Relaxed structures: GaAs0.8125P0.1875/Al0.1875Ga0.8125As on GaAs(001)

Each layer is strained to the substrate's lattice, and an alloy is one quasirandom cell.

A superlattice of the two layers (Al4As44Ga44P4), relaxed in r2SCAN:
96
Lattice="7.9917 0 0 0 7.9917 0 0 0 33.6861" pbc="T T T"
Ga 3.996 0 0.667
Ga 0 4.007 0.685
Ga 3.996 3.996 0.669
Ga 0 7.98 0.685
As 2.004 4.005 2.088
As 5.987 4.005 2.088
As 2.005 7.983 2.088
As 5.987 7.983 2.088
Ga 1.996 1.998 3.481
Ga 5.996 1.998 3.481
Ga 2.04 5.994 3.518
Ga 5.951 5.994 3.518
As 0 1.998 4.899
As 3.996 1.998 4.877
As 0 5.994 4.896
P 3.996 5.994 4.876
Ga 3.996 4.042 6.239
Ga 3.996 7.946 6.239
Ga 0 3.999 6.31
Ga 0 7.989 6.31
As 2.023 4.004 7.684
As 5.968 4.004 7.684
As 2.023 7.984 7.684
As 5.968 7.984 7.684
Ga 2.054 1.998 9.087
Ga 5.938 1.998 9.087
Ga 2.047 5.994 9.102
Ga 5.945 5.994 9.102
As 0 1.998 10.456
P 3.996 1.998 10.454
As 0 5.994 10.458
P 3.996 5.994 10.458
Ga 3.996 0.001 11.775
Ga 3.996 3.995 11.774
Ga 0 4.002 11.865
Ga 0 7.985 11.865
As 2.026 4.004 13.229
As 5.965 4.004 13.229
As 2.025 7.983 13.231
As 5.967 7.983 13.231
Ga 2.011 1.999 14.622
Ga 5.98 1.999 14.622
Ga 2.059 5.992 14.662
Ga 5.933 5.992 14.662
As 0 1.996 16.019
As 3.996 1.998 16.042
As 0 5.994 16.014
P 3.996 5.994 16.042
Ga 0 3.999 17.425
Ga 3.996 4.04 17.404
Ga 3.996 7.947 17.408
Al 0 7.986 17.426
As 2.005 4.004 18.827
As 5.987 4.004 18.827
As 2.002 7.982 18.826
As 5.989 7.982 18.826
Ga 2.009 1.998 20.232
Ga 5.983 1.998 20.232
Ga 1.999 5.993 20.247
Ga 5.993 5.993 20.247
As 0 1.998 21.641
As 3.996 1.999 21.658
As 0 5.994 21.661
As 3.996 5.993 21.661
Al 0 0.004 23.06
Ga 3.996 0.001 23.073
Al 0 3.992 23.059
Ga 3.996 3.995 23.073
As 1.994 0.002 24.479
As 5.998 0.001 24.479
As 1.995 3.995 24.478
As 5.997 3.995 24.478
Ga 2.001 2 25.895
Ga 5.991 2 25.895
Ga 2 5.992 25.893
Ga 5.991 5.992 25.893
As 0 1.996 27.304
As 3.996 1.998 27.307
As 0 5.996 27.304
As 3.996 5.994 27.308
Al 0 0.001 28.714
Ga 3.996 0.001 28.72
Ga 0 3.996 28.711
Ga 3.996 3.995 28.718
As 1.994 0.002 30.126
As 5.997 0.002 30.126
As 1.996 3.994 30.127
As 5.996 3.994 30.127
Ga 1.994 1.998 31.542
Ga 5.998 1.998 31.542
Ga 1.998 5.994 31.534
Ga 5.994 5.994 31.534
As 3.996 1.999 32.946
As 0 5.994 32.945
As 3.996 5.993 32.943
As 0 1.998 32.967
